Relaxed surfaces of HfTi2O6 (C2/m)

Miller indices refer to the conventional cell with roughly a = 12.4 Å, b = 11.4 Å, c = 6.6 Å, beta = 107.0°. A slab's termination, or an adsorbate's site, needn't be the most stable one. Unless it was free, the lattice is the bulk crystal's, which may come from another functional.

A (001) slab (8 Hf, 48 O and 16 Ti atoms), relaxed in r2SCAN+rVV10:
72
Lattice="8.4531 0 0 -0.7543 8.4194 0 0 0 26.3246" pbc="T T F"
O 0.728 7.064 7.192
O 7.018 1.312 7.788
O 4.045 1.444 7.776
O 1.095 4.037 7.82
O 6.622 4.262 7.776
O 3.776 6.968 7.82
O 1.149 1.647 7.856
O 3.675 4.37 7.877
O 6.161 7.128 7.856
Hf 2.053 5.853 7.986
Hf -0.59 8.269 7.99
Ti 5.392 0.223 8.212
Ti 2.728 2.653 8.221
Ti 7.957 3.029 8.212
Ti 5.3 5.465 8.221
O 1.808 6.077 9.848
O -0.411 8.106 9.885
O 5.373 0.292 9.993
O 2.784 2.578 10.039
O 7.888 3.042 9.993
O 5.38 5.417 10.039
Hf 2.09 5.818 11.746
Ti 5.379 0.235 11.832
Ti 2.665 2.687 11.82
Ti 7.945 3.041 11.832
O 1.149 4.011 11.841
Ti 5.26 5.525 11.82
O 3.806 6.917 11.841
Hf -0.668 8.341 11.757
O 6.973 1.353 11.916
O 3.705 4.342 12.15
O 1.106 1.614 12.242
O 6.19 7.174 12.242
O 4.022 1.408 12.321
O 6.656 4.288 12.321
O 0.715 7.076 12.391
O 2.199 5.719 13.933
O 5.465 0.088 14.004
O 8.099 2.968 14.004
O 2.562 2.762 14.083
O 5.177 5.622 14.083
O 8.416 0.034 14.175
O 5.147 3.023 14.409
O 2.519 0.365 14.484
Ti 4.176 1.335 14.493
Ti 1.003 1.689 14.504
Ti 6.742 4.141 14.493
O 7.56 5.878 14.484
Ti 6.106 7.27 14.504
Hf 3.582 4.454 14.567
Hf 0.823 6.977 14.578
O 4.233 1.334 16.331
O 0.884 1.798 16.285
O 6.748 4.084 16.331
O 5.987 7.379 16.285
O 3.324 4.69 16.44
O 1.106 6.719 16.477
Ti 4.163 1.346 18.112
Ti 0.939 1.723 18.103
Ti 6.729 4.152 18.112
Ti 6.067 7.33 18.103
Hf 3.503 4.526 18.335
Hf 0.861 6.943 18.339
O 8.446 0.006 18.448
O 5.499 0.114 18.548
O 2.572 0.339 18.505
O 2.518 2.729 18.469
O 8.076 2.932 18.548
O 5.102 3.064 18.537
O 5.205 5.668 18.469
O 7.59 5.827 18.505
O 2.185 5.732 19.133

A (010) slab (8 Hf, 48 O and 16 Ti atoms), relaxed in r2SCAN+rVV10:
72
Lattice="6.7244 0 0 -3.0185 11.9134 0 0 0 24.6499" pbc="T T F"
O 4.378 0.691 7.366
O -0.792 3.842 7.415
O 4.498 8.072 7.415
O -0.672 11.223 7.366
O 0.539 1.427 7.544
O 3.126 2.84 7.543
O 0.58 9.074 7.543
O 3.167 10.487 7.544
Ti 5.622 2.113 7.723
Ti -1.916 9.8 7.723
Ti 2.372 1.187 7.808
Ti 1.334 10.727 7.808
Hf -0.512 4.654 9.251
O 4.155 5.238 9.277
O -0.449 6.676 9.277
Hf 4.218 7.259 9.251
Hf 3.073 3.566 9.404
O 1.388 4.406 9.45
O 2.318 7.508 9.45
Hf 0.632 8.347 9.404
O 5.285 2.584 9.53
O -1.579 9.33 9.53
O 2.47 1.43 9.609
O 1.236 10.483 9.609
O -0.685 4.22 11.305
O 4.391 7.694 11.305
O 3.306 3.061 11.409
O 0.4 8.852 11.409
O 0.489 1.583 11.504
Ti 5.571 2.254 11.47
Ti -1.866 9.66 11.47
O 3.217 10.331 11.504
O 4.459 0.678 11.582
Ti 2.321 1.174 11.567
Ti 1.385 10.74 11.567
O -0.753 11.235 11.582
O 1.364 4.374 13.146
Ti -0.468 4.783 13.083
O 4.119 5.278 13.068
O -0.413 6.635 13.068
Ti 4.174 7.131 13.083
O 2.342 7.539 13.146
O 5.271 2.896 13.241
Ti 3.006 3.703 13.18
Ti 0.7 8.211 13.18
O -1.565 9.018 13.241
O 2.538 1.737 13.345
O 1.168 10.176 13.345
O -0.617 4.526 15.041
O 4.322 7.387 15.041
O 3.292 3.373 15.12
O 0.414 8.54 15.12
O 0.465 1.551 15.2
Hf 5.504 2.391 15.246
Hf -1.798 9.523 15.246
O 3.241 10.362 15.2
O 4.423 0.719 15.373
Hf 2.365 1.302 15.399
Hf 1.341 10.611 15.399
O -0.717 11.195 15.373
Ti -0.519 4.77 16.842
Ti 4.225 7.144 16.842
Ti 2.955 3.844 16.927
Ti 0.75 8.07 16.927
O 5.452 3.117 17.107
O 1.314 4.53 17.106
O 2.392 7.384 17.106
O -1.746 8.796 17.107
O 2.645 2.115 17.235
O 1.061 9.799 17.235
O 4.2 5.266 17.284
O -0.494 6.648 17.284

A (51-1) slab (20 Hf, 120 O and 40 Ti atoms), relaxed in r2SCAN+rVV10:
180
Lattice="13.2429 0 0 -0.9737 14.1963 0 0 0 27.2519" pbc="T T F"
O 7.013 0.871 6.862
O 4.936 3.616 7.133
O 10.251 9.696 7.493
Ti 5.885 2.169 7.585
O 8.485 13.013 7.713
O 11.539 12.515 7.889
Hf 8.618 0.543 8.021
O 2.355 3.971 8.026
Hf 9.885 11.573 8.007
Ti 3.835 4.986 8.107
O 3.072 6.671 8.129
O 10.045 1.993 8.241
O 8.367 5.415 8.228
O 7.414 2.815 8.423
O 11.593 7.056 8.702
Ti 8.994 3.875 8.762
O 5.664 5.741 8.784
O 0.507 11.333 8.802
O 1.199 14.014 8.872
Ti 7.198 6.846 9.009
O 6.337 8.454 9.05
Ti -0.38 13.055 9.052
O 12.639 0.636 9.209
O 5.246 1.55 9.194
O -0.048 3.426 9.166
Hf 10.588 8.7 9.176
Ti 11.795 2.12 9.293
O 10.717 4.225 9.337
Hf 12.353 5.412 9.384
O 3.773 13.098 9.506
O 8.876 7.671 9.609
O 1.658 8.74 9.749
Ti 3.581 0.445 9.794
Ti 1.863 3.653 9.796
Ti 2.442 7.139 9.807
O 9.808 10.73 9.764
O 7.991 0.504 9.898
O 0.965 5.866 9.891
O 3.432 4.93 9.998
O 2.674 2.144 10.091
Ti 0.694 10.3 10.184
O 12.217 9.374 10.288
Hf 6.863 2.358 10.433
O 8.611 3.541 10.569
O 4.846 10.563 10.592
O 4.21 7.598 10.685
Ti 5.671 9.016 10.713
Hf 5.213 5.503 10.816
O 7.003 6.564 10.845
O -0.68 12.55 10.752
Ti 3.847 12.17 10.987
O 11.255 2.307 11.077
O 5.668 3.673 11.082
O 2.158 11.215 11.09
O 12.047 5.13 11.338
O 8.067 12.276 11.253
Ti 10.313 4.188 11.509
O 7.46 9.267 11.492
O 2.639 14.053 11.516
Ti 8.66 7.376 11.583
O 10.113 8.655 11.571
Hf 8.974 10.635 11.597
O 1.382 4.005 11.828
O 9.522 5.824 11.761
Hf 7.129 13.873 11.785
O 2.098 6.736 11.869
O 5.349 12.917 11.949
O 7.045 1.485 12.159
Ti 0.504 5.847 12.155
Ti 11.94 9.029 12.221
O -0.458 7.496 12.342
O -0.006 10.42 12.304
O 10.706 11.243 12.502
Ti 12.144 12.545 12.537
O 11.329 14.139 12.577
O 9.69 0.557 12.733
O 4.826 5.868 12.7
O 5.427 8.675 12.719
Ti 11.345 1.48 12.793
Hf 3.647 7.685 12.812
O 10.238 3.431 13.135
Hf 1.791 10.931 13.142
O 3.387 12.159 13.233
O 2.294 1.645 13.282
O 2.563 9.207 13.293
O 0.669 12.982 13.287
Ti 3.172 0.104 13.356
O 7.928 7.456 13.389
Ti 1.383 3.258 13.518
O 12.911 2.378 13.593
Ti 6.912 9.36 13.734
O 8.627 10.24 13.659
O 0.367 5.162 13.863
Ti 5.124 12.514 13.896
O 4.908 0.459 14.018
O 5.733 3.411 13.959
O 6.001 10.973 13.969
O 6.653 13.832 13.965
Hf 6.505 1.687 14.11
O 11.3 9.187 14.116
Hf 4.648 4.932 14.44
O 2.869 3.943 14.533
Ti 10.193 11.137 14.459
O 11.848 12.061 14.519
O 3.47 6.75 14.552
Ti 9.395 0.072 14.715
O 9.236 12.675 14.675
O 10.832 1.374 14.75
O 8.302 2.198 14.948
O 8.754 5.121 14.91
Ti 9.598 3.589 15.031
Ti 7.792 6.77 15.097
O 1.251 11.132 15.093
O 1.973 13.897 15.303
O 6.197 5.882 15.383
O 6.914 8.613 15.424
O 12.017 6.794 15.491
Hf 0.193 12.941 15.467
Hf 12.565 1.982 15.655
O 11.425 3.962 15.681
Ti 12.879 5.242 15.669
Ti 11.226 8.43 15.743
O 4.683 12.761 15.736
O 0.836 3.35 15.76
O 9.492 7.487 15.914
O 0.229 0.342 15.999
O 6.137 1.403 16.161
O 2.628 8.944 16.169
O 10.284 10.311 16.174
Ti 4.449 0.447 16.265
O 1.292 6.053 16.407
Hf 3.083 7.115 16.436
O 8.976 0.068 16.5
Ti 2.625 3.601 16.539
O 4.086 5.02 16.567
O 3.45 2.055 16.66
O -0.315 9.077 16.683
Hf 1.432 10.259 16.818
O 9.322 3.243 16.964
Ti 7.602 2.317 17.068
O 5.622 10.473 17.161
O 4.864 7.687 17.254
Ti 5.853 5.479 17.445
O 7.331 6.751 17.361
O 0.305 12.114 17.354
O 11.731 1.888 17.488
O 6.638 3.877 17.502
Ti 6.433 8.964 17.456
Ti 4.715 12.173 17.458
O 12.662 4.946 17.643
O 3.55 13.716 17.746
Hf 9.186 7.205 17.868
O 10.822 8.393 17.915
Ti 9.744 10.498 17.959
O 8.9 11.981 18.043
Hf 10.951 3.918 18.076
O 8.344 9.191 18.085
O 3.049 11.067 18.058
O 1.958 4.164 18.202
Ti 1.098 5.772 18.243
Ti 7.703 13.759 18.2
O 7.789 1.285 18.45
O 6.123 12.8 18.38
O 9.946 5.561 18.55
O 2.631 6.877 18.468
Ti 12.544 8.743 18.489
O 0.882 9.802 18.829
O -0.071 7.203 19.023
O 11.494 10.625 19.011
O 5.224 5.947 19.123
Ti 4.461 7.632 19.145
Hf 11.654 1.044 19.245
O 5.94 8.647 19.226
Hf -0.322 12.075 19.231
O 10 0.103 19.363
O 12.08 13.801 19.538
Ti 2.411 10.449 19.667
O 11.287 2.921 19.759
O 3.36 9.001 20.119
O 1.283 11.746 20.39

A (110) slab (8 Hf, 48 O and 16 Ti atoms), relaxed in r2SCAN+rVV10:
72
Lattice="6.7244 0 0 1.8529 8.2475 0 0 0 31.83" pbc="T T F"
O 5.717 2.09 7.545
O 2.272 2.445 8.25
Ti 4.103 1.848 8.397
Ti 0.491 1.941 8.59
O 0.783 0.251 8.945
O 2.327 5.152 8.922
O 4.208 0.302 9.16
O 4.267 3.083 9.711
O 5.201 5.849 9.663
O 7.064 3.289 9.919
Ti 2.382 3.727 9.951
Hf 3.03 6.759 9.959
Ti 5.421 4.373 10.717
Hf 6.236 7.333 10.829
O 8.135 6.985 10.908
O 3.371 4.919 11.247
O 4.18 7.68 11.314
O 2.375 2.712 11.653
O 6.15 5.584 11.994
O 4.371 0.559 12.192
O 5.179 3.44 12.423
Hf 2.294 0.912 12.641
O 0.377 1.048 12.753
Ti 3.006 4.015 12.974
Hf 5.455 1.692 13.412
O 1.386 4.535 13.504
Ti 6.268 4.75 13.767
O 3.283 2.33 14.042
O 4.138 5.192 14.048
O 4.328 8.149 14.405
O 6.119 3.173 14.842
O 6.298 6.149 14.99
O 5.243 0.705 15.172
Ti 4.164 6.497 15.344
O 2.327 6.779 15.624
Ti 3.013 1.323 15.742
Ti 7.417 7.282 16.088
O 1.379 1.826 16.206
Ti 6.266 2.108 16.485
O 5.187 7.9 16.658
O 4.133 2.455 16.84
O 4.311 5.431 16.988
O 6.102 0.455 17.425
O 6.293 3.413 17.782
O 7.147 6.274 17.788
Ti 4.162 3.854 18.063
O 2.32 4.069 18.326
Hf 4.975 6.912 18.418
Ti 7.424 4.59 18.856
O 3.329 7.556 19.077
Hf 8.136 7.693 19.189
O 5.251 5.165 19.407
O 6.059 8.045 19.638
O 4.281 3.02 19.836
O 1.331 5.893 20.177
O 6.25 0.925 20.516
O 7.059 3.686 20.583
O 2.295 1.62 20.922
Hf 4.195 1.271 21.001
Ti 5.009 4.231 21.113
Hf 0.676 1.845 21.871
Ti 1.324 4.877 21.878
O 3.366 5.315 21.911
O 6.163 5.521 22.119
O 5.229 2.755 22.166
O 4.369 0.055 22.67
O 1.07 0.105 22.885
O 1.379 3.453 22.908
Ti 3.214 6.664 23.239
Ti 6.327 6.756 23.433
O 1.434 6.16 23.58
O 4.713 6.514 24.285

A (130) slab (12 Hf, 72 O and 24 Ti atoms), relaxed in r2SCAN+rVV10 with the first 36 atoms held:
108
Lattice="6.7244 0 0 -1.1655 18.7585 0 0 0 24.9502" pbc="T T F"
O 2.466 3.193 11.129
O 4.32 9.66 11.123
O -0.552 15.87 11.259
O 5.296 4.33 11.492
O 0.363 10.734 11.487
O 2.216 16.956 11.584
Ti 4.873 11.503 11.745
Hf 3.101 5.139 11.75
Ti 0.002 17.732 11.819
O 1.462 6.022 12.032
O 3.241 12.162 11.979
O 5.094 18.405 12.011
Ti 4.423 0.038 12.131
Hf 6.279 6.227 12.098
Ti 1.405 12.551 12.108
O -0.749 13.033 12.207
O 2.27 0.488 12.329
O 4.193 6.712 12.252
O 1.436 14.33 12.621
O 4.455 1.785 12.743
O -0.487 8.107 12.698
Ti 2.301 2.267 12.843
Ti -0.718 14.78 12.819
Hf 4.151 8.591 12.852
O 2.244 8.797 12.918
O 4.171 15.172 12.939
O 0.465 2.656 12.972
Ti 2.538 15.845 13.131
Ti 5.557 3.316 13.205
Hf 0.605 9.68 13.2
O 0.325 16.621 13.366
O 3.343 4.084 13.463
O 5.134 10.488 13.458
O 3.092 17.707 13.692
O 6.11 5.158 13.827
O 1.24 11.626 13.821
O 2.547 4.555 7.544
O 4.374 10.527 7.626
O -0.363 17.3 7.551
O 3.192 13.232 7.763
O 5.269 5.621 7.932
O 0.326 11.715 7.988
O 2.261 18.367 7.973
O 1.261 6.968 8.102
Hf 4.954 12.382 8.07
Ti 2.941 6.207 8.169
O -0.633 14.161 8.161
Ti 1.135 0.116 8.298
O 6.165 0.834 8.277
O 2.281 1.746 8.444
O 4.126 7.817 8.449
Ti 6.178 7.211 8.548
Hf 1.387 13.443 8.472
Ti 4.359 1.098 8.649
O 4.41 3.003 9.016
Ti 2.33 3.474 9.08
O -0.483 9.113 9.13
Ti 4.149 9.563 9.124
O 1.413 15.411 9.077
Hf -0.649 15.975 9.085
O 0.48 3.828 9.249
O 2.264 9.937 9.334
O 4.162 16.225 9.252
Ti 5.561 4.448 9.413
Ti 0.653 10.587 9.54
Hf 2.473 17.041 9.522
O 3.23 5.354 9.742
O 5.061 11.742 9.872
O 0.271 17.917 9.888
O 6.151 6.342 10.083
O 4.291 0.264 10.246
O 1.358 12.601 10.194
O -0.585 14.555 14.705
O 2.348 2.218 14.756
O 4.279 8.477 14.867
O 5.37 3.076 15.078
O 2.269 15.66 15.063
O 0.476 9.464 15.208
Ti 3.052 4.232 15.41
Hf 0.067 16.536 15.428
Ti 4.869 10.371 15.537
O 1.442 4.882 15.616
O 3.226 10.991 15.701
O 5.103 17.352 15.698
Ti 6.282 5.256 15.826
O 4.189 5.705 15.82
Ti 1.376 11.345 15.87
O -0.704 11.816 15.935
Hf 3.19 17.602 15.865
O 1.128 18.166 15.874
Ti -0.654 13.72 16.302
Ti 4.252 7.607 16.402
Hf 2.319 1.376 16.478
O -0.421 7.001 16.501
O 1.425 13.073 16.506
O 4.265 13.984 16.674
Ti 2.571 14.702 16.652
O 4.339 0.658 16.789
O 2.445 7.85 16.848
Ti 0.765 8.612 16.781
Hf 5.476 2.437 16.88
O 3.38 3.103 16.962
O 5.162 9.197 17.019
O 0.279 15.211 16.977
O 0.514 1.586 17.187
O 6.056 4.292 17.324
O 1.159 10.263 17.406
O 2.904 16.277 17.4

A (40-1) slab (16 Hf, 96 O and 32 Ti atoms), relaxed in r2SCAN+rVV10:
144
Lattice="11.4087 0 0 -5.7043 13.0363 0 0 0 26.4827" pbc="T T F"
O 5.704 3.616 7.2
O 3.59 5.681 7.545
O 7.819 5.681 7.545
O 1.861 3.565 7.639
O 9.548 3.565 7.639
O 0 5.703 7.659
Hf 5.704 5.548 7.764
O 5.704 7.588 7.938
Ti -1.862 5.51 8.082
Ti 1.862 5.51 8.082
O 5.704 0.718 8.183
O -3.727 9.99 8.231
O 3.727 9.99 8.231
O 0 9.854 8.318
O 1.915 0.696 8.594
O 9.494 0.696 8.594
O -1.904 7.613 8.551
O 1.904 7.613 8.551
Hf 5.704 9.359 8.554
Hf 5.704 2.604 8.821
Ti -1.9 9.281 8.812
Ti 1.9 9.281 8.812
Hf 0 11.943 8.785
Ti -3.756 11.994 8.88
Ti 3.756 11.994 8.88
O -1.937 11.577 9.005
O 1.937 11.577 9.005
O 5.704 11.632 8.956
Ti 1.89 2.606 9.056
Ti 9.519 2.606 9.056
O 5.704 4.712 9.541
O 0 2.53 9.56
O 3.782 2.47 9.61
O 7.627 2.47 9.61
O -1.933 4.828 9.828
O 1.933 4.828 9.828
O 5.704 9.414 10.508
O -1.912 9.48 10.69
O 1.912 9.48 10.69
O -3.727 11.669 10.719
O 3.727 11.669 10.719
O 0 11.649 10.791
Hf 5.704 11.566 11.211
O 1.976 2.641 11.329
O 5.704 2.586 11.316
O 9.432 2.641 11.329
Ti -1.87 11.547 11.331
Ti 1.87 11.547 11.331
Ti 3.798 2.135 11.538
Ti 7.61 2.135 11.538
Hf 5.704 4.832 11.533
O 5.704 6.734 11.522
O 3.814 0.341 11.587
O 7.595 0.341 11.587
Hf 0 2.251 11.617
Ti -1.924 4.999 11.647
Ti 1.924 4.999 11.647
O 0 0.35 11.781
O -1.884 6.784 11.859
O 1.884 6.784 11.859
O 3.761 4.437 12
O 7.648 4.437 12
O 0 4.548 11.966
Hf 5.704 8.485 12.303
Ti -1.887 8.554 12.362
Ti 1.887 8.554 12.362
O 3.729 8.491 12.822
O 7.68 8.491 12.822
O 0 8.556 12.79
O 5.704 10.565 12.854
O -1.894 10.753 12.924
O 1.894 10.753 12.924
O 3.81 2.284 13.559
O 7.598 2.284 13.559
O 0 2.472 13.628
O -1.976 4.546 13.66
O 1.976 4.546 13.66
O 5.704 4.481 13.693
Ti 3.817 4.482 14.121
Ti 7.591 4.482 14.121
Hf 0 4.551 14.18
O 5.704 8.488 14.517
O -1.944 8.599 14.483
O 1.944 8.599 14.483
O 3.821 6.252 14.623
O 7.588 6.252 14.623
O 5.704 12.687 14.702
Ti 3.78 8.037 14.836
Ti 7.628 8.037 14.836
Hf 0 8.204 14.95
Hf 5.704 10.785 14.866
Ti -1.906 10.901 14.945
Ti 1.906 10.901 14.945
O -1.891 12.695 14.896
O 1.891 12.695 14.896
O 0 6.302 14.96
Ti 3.834 1.49 15.152
Ti 7.575 1.49 15.152
O -3.728 10.395 15.153
O 3.728 10.395 15.153
O 0 10.45 15.167
Hf 0 1.471 15.272
O 5.704 1.387 15.691
O 1.977 1.367 15.763
O 9.432 1.367 15.763
O 3.792 3.556 15.793
O 7.616 3.556 15.793
O 0 3.622 15.974
O 3.771 8.208 16.655
O 7.638 8.208 16.655
O 0 8.324 16.941
O 5.704 10.506 16.922
O -1.922 10.567 16.872
O 1.922 10.567 16.872
Ti -3.815 10.43 17.426
Ti 3.815 10.43 17.426
O 0 1.404 17.527
O 3.767 1.46 17.478
O 7.641 1.46 17.478
Ti 1.948 1.042 17.603
Ti 9.461 1.042 17.603
Hf 5.704 1.093 17.698
Ti 3.804 3.755 17.671
Ti 7.604 3.755 17.671
Hf 0 10.432 17.662
Hf 0 3.677 17.929
O 3.8 5.424 17.932
O 7.608 5.424 17.932
O -3.789 12.34 17.889
O 3.789 12.34 17.889
O 5.704 3.183 18.164
O 1.978 3.047 18.251
O 9.431 3.047 18.251
O 0 12.318 18.3
Ti 3.842 7.526 18.401
Ti 7.567 7.526 18.401
O 0 5.448 18.544
Hf 0 7.489 18.719
O 5.704 7.333 18.823
O -3.843 9.471 18.844
O 3.843 9.471 18.844
O -2.114 7.356 18.938
O 2.114 7.356 18.938
O 0 9.421 19.283

A (100) slab (8 Hf, 48 O and 16 Ti atoms), relaxed in r2SCAN+rVV10 with the first 30 atoms held:
72
Lattice="6.7244 0 0 0 11.4087 0 0 0 25.5518" pbc="T T F"
Hf 6.119 5.704 10.393
Ti 6.039 1.94 10.497
Ti 6.039 9.469 10.497
O 2.405 3.732 11.043
O 2.405 7.677 11.043
O 2.406 0 11.245
O 4.407 1.918 11.196
O 4.407 9.49 11.196
O 4.481 5.704 11.319
Hf 2.573 5.704 11.535
Ti 2.571 1.914 11.606
Ti 2.571 9.495 11.606
O 0.487 5.704 12.044
O 0.417 1.966 12.095
O 0.417 9.443 12.095
O 2.602 1.966 13.457
O 2.531 5.704 13.508
O 2.602 9.443 13.457
Ti 0.448 1.914 13.946
Ti 0.448 9.495 13.946
Hf 0.445 5.704 14.017
O 5.262 5.704 14.232
O 0.613 0 14.307
O 5.336 1.918 14.356
O 5.336 9.49 14.356
O 0.614 3.732 14.509
O 0.614 7.677 14.509
Ti 3.704 1.94 15.055
Ti 3.704 9.469 15.055
Hf 3.624 5.704 15.159
O 0.531 0 7.417
O 0.57 3.754 7.612
O 0.57 7.655 7.612
O 3.464 0 7.904
Hf 5.439 0 8.132
O 3.515 3.777 8.24
Ti 5.609 3.783 8.186
O 3.515 7.632 8.24
Ti 5.609 7.626 8.186
O 5.473 5.704 8.395
O 5.44 1.959 8.589
O 5.44 9.45 8.589
Hf 1.827 0 8.908
Ti 1.955 3.763 8.993
Ti 1.955 7.646 8.993
O 1.607 5.704 9.525
O 1.568 1.921 9.605
O 1.568 9.488 9.605
O 6.26 0 10.027
O 6.273 3.75 9.975
O 6.273 7.659 9.975
O 3.483 0 15.525
O 3.47 3.75 15.577
O 3.47 7.659 15.577
O 1.45 1.921 15.947
O 1.45 9.488 15.947
O 1.412 5.704 16.026
Hf 1.192 0 16.644
Ti 1.064 3.763 16.559
Ti 1.064 7.646 16.559
O 4.303 1.959 16.962
O 4.303 9.45 16.962
O 4.269 5.704 17.157
O 6.228 3.777 17.311
O 6.228 7.632 17.311
Hf 4.304 0 17.42
Ti 4.134 3.783 17.366
Ti 4.134 7.626 17.366
O 6.279 0 17.648
O 2.449 3.754 17.94
O 2.449 7.655 17.94
O 2.487 0 18.135

A (111) slab (12 Hf, 72 O and 24 Ti atoms), relaxed in r2SCAN+rVV10:
108
Lattice="8.4531 0 0 -2.2283 11.6887 0 0 0 31.6527" pbc="T T F"
O 0.891 0.937 7.847
O 3.734 1.821 7.895
O 6.554 1.394 8.049
Ti 7.808 0.19 8.08
Hf 2.013 2.414 8.862
O 0.65 3.846 8.859
Ti 5.073 2.215 8.991
O 5.373 10.329 9.02
O 5.958 3.866 9.395
O 3.581 3.446 9.792
Hf -0.674 4.402 10.187
O 5.279 1.065 10.414
O 1.704 1.469 10.47
Ti 4.578 4.719 10.707
O 6.273 5.865 10.843
Ti 5.715 9.8 10.792
O 3.266 6.03 10.857
O -1.235 10.549 11.067
O 0.35 5.857 11.177
O 7.82 3.138 11.619
O 1.54 10.707 11.662
O 4.426 10.554 11.781
Ti 5.181 0.149 11.939
Hf 2.114 0.311 11.98
Ti 1.947 6.597 11.966
Ti -1.213 6.888 12.103
O 5.834 8.355 12.127
O 0.364 7.961 12.245
O 4.655 3.901 12.283
O 3.748 1.35 12.708
O 2.944 8.168 12.671
O 0.742 1.064 13.228
O 6.14 1.211 13.284
Hf 7.774 2.41 13.407
O 2.058 5.538 13.417
Ti 4.472 9.069 13.433
Hf 1.302 9.337 13.387
O 7.09 6.064 13.633
Ti 4.633 2.706 13.685
O -0.133 10.679 13.707
O 2.966 10.463 13.967
O 6.252 3.565 14.358
O 5.328 10.514 14.405
O 0.373 3.581 14.716
O 3.28 3.385 14.76
O 4.642 7.938 14.858
Ti 1.905 4.725 15.017
Hf -1.406 11.44 15.005
O 1.068 8.515 15.109
Ti 7.189 5.009 15.2
Ti 3.863 11.673 15.156
O 4.699 1.32 15.422
O 7.668 1.195 15.483
O 0.395 5.812 15.721
O 1.764 1.333 15.932
O 5.913 5.826 16.231
O 2.944 5.951 16.169
Ti 3.423 2.136 16.453
Ti 4.521 7.162 16.496
O -1.137 10.32 16.543
Ti 0.254 2.421 16.636
Hf 1.337 7.395 16.647
O 3.742 10.897 16.795
O 1.786 3.565 16.937
O 7.333 3.761 16.893
O 3.056 8.321 17.247
O 4.36 3.581 17.295
O 5.417 8.372 17.686
O 0.063 8.155 17.945
O 3.522 1.081 18.02
Ti 5.979 4.44 17.968
O 0.101 1.608 18.235
Hf 2.839 4.735 18.246
Ti 3.912 9.765 18.22
Hf -1.371 9.497 18.266
O 4.472 5.935 18.368
O 1.417 6.082 18.425
O 6.864 5.796 18.944
O 5.439 10.667 18.982
O 5.957 3.245 19.369
O -0.434 10.873 19.407
Ti 3.372 0.258 19.55
O 2.55 10.48 19.525
Ti 0.212 0.549 19.687
Hf 0.045 6.835 19.673
Ti 5.431 6.997 19.714
O 3.958 8.281 19.871
O 2.792 4.008 20.033
O 6.843 8.127 19.991
O 1.809 1.289 20.476
O 1.166 8.286 20.586
O 7.346 1.116 20.796
O 4.339 1.28 20.81
Ti 6.034 2.426 20.946
Ti 2.669 9.035 20.861
O 0.455 5.677 21.183
O 5.333 6.081 21.239
Hf 2.833 2.744 21.466
O 7.032 3.7 21.861
O 4.654 3.28 22.257
O 3.01 8.506 22.632
Ti 5.539 4.93 22.662
O 1.509 3.3 22.794
Hf 0.146 4.732 22.791
O 4.059 5.752 23.603
Ti 2.804 6.956 23.573
O 6.879 5.325 23.758
O 1.268 6.209 23.806
